Relaxed structures from a DFT study of an interstitial N2 molecule in amorphous In-Ga-Zn oxide (In:Ga:Zn = 3:1:1)

They can include metastable forms and reference structures, such as a clean host or a free molecule. Learned potentials proposed many of the starting structures, and made any amorphous part.

A periodic cell (Ga14In42N2O98Zn14), relaxed in r2SCAN:
170
Lattice="13.011 0 0 0 13.011 0 0 0 13.011" pbc="T T T"
Zn 1.114 8.205 0.096
O 5.12 9.801 0.144
In 6.118 0.846 0.446
In 1.333 2.915 0.452
O 12.555 9.384 0.476
O 2.57 4.699 0.731
In 8.793 11.356 0.748
In 11.108 3.307 0.813
Ga 3.641 10.846 0.83
Zn 6.566 8.703 0.887
O 12.775 0.246 0.998
In 4.334 3.539 1.023
O 6.195 5.105 1.095
In 0.269 11.277 1.192
In 7.575 3.493 1.317
N 12.681 5.942 1.258
Zn 10.82 8.884 1.304
O 10.015 1.595 1.508
O 9.465 4.565 1.507
O 2.232 11.882 1.467
O 4.859 12.362 1.557
N 11.845 6.512 1.676
O 8.081 9.595 1.678
O 10.676 11.245 1.727
O 7.665 12.862 1.709
O 5.817 2.368 1.838
O 12.873 3.1 1.883
O 1.609 7.666 1.872
O 2.652 2.233 2.041
Zn 11.259 0.248 2.1
In 2.264 5.873 2.504
O 5.899 7.737 2.541
O 3.474 9.785 2.524
In 3.188 0.287 2.648
Ga 5.788 5.91 2.737
O 4.127 5.021 2.922
Zn 8.826 1.198 2.958
O 0.095 10.479 3.146
O 10.451 8.729 3.187
In 6.288 12.238 3.237
O 7.951 3.127 3.296
Ga 4.86 9.027 3.376
In 1.695 9.086 3.451
In 1.085 2.583 3.603
In 8.173 8.876 3.692
In 10.918 10.718 3.768
In 9.644 4.303 3.876
O 1.45 4.588 3.864
O 6.155 10.255 3.88
O 11.429 5.311 3.994
O 8.762 6.638 3.986
O 11.711 12.785 3.975
O 4.686 0.246 4.152
O 1.649 0.514 4.209
Zn 10.669 7.097 4.152
O 7.756 0.316 4.428
O 6.148 5.35 4.441
O 8.925 10.757 4.376
O 9.945 2.205 4.498
O 1.702 7.254 4.591
In 0.507 11.849 4.85
In 4.388 4.283 4.952
In 0.205 5.728 5.067
O 4.331 8.582 5.084
In 7.72 2.287 5.226
O 3.138 2.583 5.249
O 1.54 10.085 5.363
O 0.004 2.498 5.5
In 11.322 1.119 5.579
Ga 4.467 1.261 5.628
In 7.586 6.205 5.709
O 11.935 7.395 5.712
O 7.32 8.393 5.664
Ga 8.327 11.888 5.685
O 8.555 4.235 5.79
O 11.767 10.66 5.8
O 5.705 2.643 5.97
In 5.666 9.863 6.084
In 2.984 7.559 6.291
O 6.584 11.775 6.321
In 1.681 1.363 6.393
O 3.619 5.514 6.417
In 0.02 9.067 6.408
O 9.856 12.75 6.44
O 0.121 12.98 6.748
O 3.512 0.396 6.966
O 0.693 5.208 7.002
O 10.924 4.783 7.117
O 8.049 2.049 7.316
Ga 9.473 3.653 7.329
O 8.995 6.782 7.329
O 8.906 10.567 7.263
Ga 10.669 11.027 7.275
O 6.539 5.45 7.444
O 10.806 2.206 7.475
In 12.534 3.536 7.484
In 11.09 6.752 7.536
O 1.378 8.061 7.56
O 4.04 10.391 7.594
In 8.275 8.696 7.67
In 2.504 4.552 7.899
O 11.286 9.094 7.87
O 1.465 2.696 8.042
In 6.446 3.358 7.967
O 4.287 7.567 7.999
O 6.416 9.496 8.116
Zn 6.726 11.459 8.235
In 9.466 0.765 8.318
Ga 3.63 12.075 8.28
Ga 5.045 5.968 8.454
O 4.506 4.145 8.736
Zn 0.032 12.624 8.717
O 10.991 12.02 8.843
O 8.52 4.072 8.886
Ga 4.635 9.151 8.912
O 1.963 12.021 9.149
O 8.033 12.502 9.241
In 8.029 6.014 9.319
O 5.219 12.237 9.329
O 11.926 6.922 9.506
O 12.394 3.732 9.611
O 2.337 5.784 9.588
In 1.444 7.701 9.601
Ga 11.562 8.767 9.646
O 8.82 7.91 9.66
O 6.332 2.492 9.937
O 6.07 6.388 9.931
Zn 6.516 0.59 10.024
O 12.749 0.911 10.128
O 3.3 1.851 10.085
O 3.003 9.04 10.104
In 1.274 2.388 10.175
O 0.205 9.388 10.237
O 9.477 1.69 10.263
Zn 11.265 2.353 10.324
In 9.448 11.622 10.502
O 5.429 9.255 10.609
Ga 4.645 2.934 10.678
Zn 8.166 3.154 10.787
O 10.495 9.774 10.781
In 1.951 10.8 10.876
In 12.567 5.356 10.958
O 8.048 5.07 11.437
In 5.76 11.094 11.448
O 1.166 4.001 11.596
In 8.672 8.627 11.577
Zn 3.296 0.607 11.697
In 2.709 5.544 11.715
O 0.964 6.88 11.655
O 4.566 4.419 11.765
Ga 4.019 8.749 11.823
Zn 12.075 10.18 11.805
O 7.976 10.54 11.809
O 6.676 12.862 11.783
O 0.27 11.674 11.909
O 3.678 11.762 11.885
In 6.021 5.98 11.989
Ga 12.791 0.492 12.131
O 1.495 1.325 12.14
O 11.535 1.958 12.242
O 11.072 4.825 12.278
O 4.135 7.01 12.306
O 10.011 12.389 12.297
Zn 9.536 1.222 12.469
O 4.542 1.932 12.453
O 7.91 2.321 12.642
O 7.392 7.391 12.719
O 2.48 9.574 12.67
O 10.147 7.814 12.843
In 9.348 5.916 12.88

A periodic cell (Ga14In42N2O98Zn14), relaxed in HSE06:
170
Lattice="13.011 0 0 0 13.011 0 0 0 13.011" pbc="T T T"
Zn 1.122 8.202 0.1
O 5.111 9.809 0.149
In 6.12 0.848 0.459
In 1.356 2.934 0.455
O 12.564 9.399 0.465
O 2.605 4.696 0.727
In 11.117 3.276 0.793
Ga 3.645 10.85 0.839
In 8.771 11.341 0.756
Zn 6.556 8.693 0.904
O 12.766 0.202 0.975
In 4.354 3.543 1.025
O 6.189 5.097 1.101
In 0.309 11.265 1.177
In 7.587 3.507 1.322
N 12.702 5.902 1.294
Zn 10.837 8.887 1.301
O 10.031 1.583 1.523
O 9.485 4.542 1.488
O 2.248 11.901 1.459
O 4.857 12.379 1.568
N 11.863 6.481 1.674
O 8.051 9.606 1.705
O 10.637 11.243 1.742
O 7.648 12.846 1.717
O 5.837 2.382 1.826
O 12.875 3.064 1.858
O 1.621 7.657 1.883
O 2.652 2.239 2.048
Zn 11.264 0.212 2.09
In 2.275 5.867 2.495
O 5.815 7.733 2.524
O 3.456 9.799 2.54
In 3.183 0.298 2.651
Ga 5.769 5.916 2.734
Zn 8.805 1.163 2.942
O 4.117 5.023 2.951
O 0.12 10.496 3.129
O 10.511 8.74 3.182
In 6.269 12.24 3.248
O 7.993 3.098 3.289
Ga 4.84 9.04 3.393
In 1.686 9.084 3.455
In 1.079 2.592 3.598
In 8.172 8.906 3.717
O 1.373 4.609 3.807
In 10.936 10.711 3.77
In 9.723 4.174 3.888
O 6.142 10.264 3.886
O 11.387 5.313 4.026
O 8.707 6.795 3.99
O 11.72 12.769 3.987
O 4.678 0.266 4.147
O 1.648 0.525 4.208
Zn 10.629 7.099 4.154
O 7.741 0.305 4.437
O 6.168 5.343 4.422
O 8.951 10.746 4.4
O 9.953 2.143 4.519
O 1.682 7.271 4.605
In 0.513 11.853 4.847
In 4.421 4.296 4.974
In 0.197 5.748 5.061
O 4.311 8.607 5.1
In 7.726 2.276 5.225
O 3.146 2.611 5.255
O 1.508 10.084 5.356
O -0.001 2.49 5.49
In 11.341 1.086 5.601
Ga 4.456 1.278 5.621
In 7.597 6.215 5.688
O 11.923 7.386 5.724
O 7.281 8.407 5.703
Ga 8.333 11.877 5.694
O 8.595 4.238 5.755
O 11.77 10.657 5.811
O 5.717 2.638 5.965
In 5.663 9.859 6.101
In 2.977 7.566 6.292
O 6.596 11.754 6.326
In 1.679 1.384 6.386
O 3.599 5.527 6.396
In 0.012 9.056 6.404
O 9.849 12.745 6.459
O 0.133 12.993 6.74
O 3.501 0.409 6.954
O 0.693 5.179 6.966
O 10.919 4.784 7.185
O 8.057 2.07 7.307
Ga 9.467 3.652 7.328
O 8.985 6.797 7.331
O 8.914 10.549 7.277
Ga 10.668 11.015 7.285
O 6.535 5.441 7.396
O 10.808 2.203 7.47
In 12.532 3.538 7.49
In 11.07 6.759 7.539
O 1.373 8.059 7.557
O 4.045 10.401 7.597
In 8.245 8.697 7.676
In 2.501 4.568 7.887
O 11.301 9.087 7.874
O 1.47 2.71 8.036
In 6.446 3.37 7.965
O 4.275 7.563 8.011
O 6.405 9.505 8.139
Zn 6.719 11.466 8.243
In 9.462 0.768 8.319
Ga 3.63 12.086 8.269
Ga 5.069 5.974 8.426
O 4.505 4.167 8.698
Zn 0.043 12.625 8.716
O 10.989 12.016 8.847
O 8.491 4.086 8.868
Ga 4.625 9.157 8.912
O 1.972 12.01 9.143
In 8.052 6.02 9.323
O 5.214 12.259 9.313
O 8.045 12.501 9.25
O 11.896 6.911 9.51
O 12.421 3.725 9.618
O 2.287 5.772 9.582
In 1.453 7.707 9.595
Ga 11.564 8.756 9.647
O 8.803 7.915 9.665
O 6.324 2.493 9.927
O 6.097 6.36 9.909
Zn 6.517 0.584 10.033
O 12.781 0.92 10.127
O 3.296 1.878 10.105
O 2.992 9.043 10.103
O 9.482 1.715 10.239
In 1.282 2.407 10.174
O 0.207 9.369 10.234
Zn 11.283 2.337 10.32
In 9.441 11.596 10.501
O 5.401 9.281 10.612
Ga 4.657 2.929 10.696
Zn 8.165 3.159 10.787
O 10.499 9.764 10.782
In 12.589 5.355 10.945
In 1.967 10.804 10.869
O 8.078 5.088 11.438
In 5.751 11.094 11.468
O 1.181 4.006 11.603
In 8.66 8.614 11.582
Zn 3.293 0.62 11.712
O 4.578 4.431 11.748
In 2.717 5.543 11.699
O 0.973 6.873 11.653
Ga 4.013 8.757 11.825
Zn 12.095 10.185 11.785
O 7.97 10.522 11.81
O 6.646 12.86 11.797
O 0.292 11.676 11.884
O 3.675 11.768 11.878
In 6.025 5.99 11.97
Ga 12.815 0.492 12.126
O 1.496 1.347 12.152
O 11.523 1.928 12.236
O 11.115 4.817 12.281
O 4.135 7.009 12.262
O 9.956 12.371 12.295
Zn 9.533 1.21 12.473
O 4.553 1.943 12.464
O 7.922 2.334 12.653
O 7.358 7.405 12.701
O 2.483 9.58 12.669
In 9.393 5.892 12.868
O 10.113 7.806 12.861
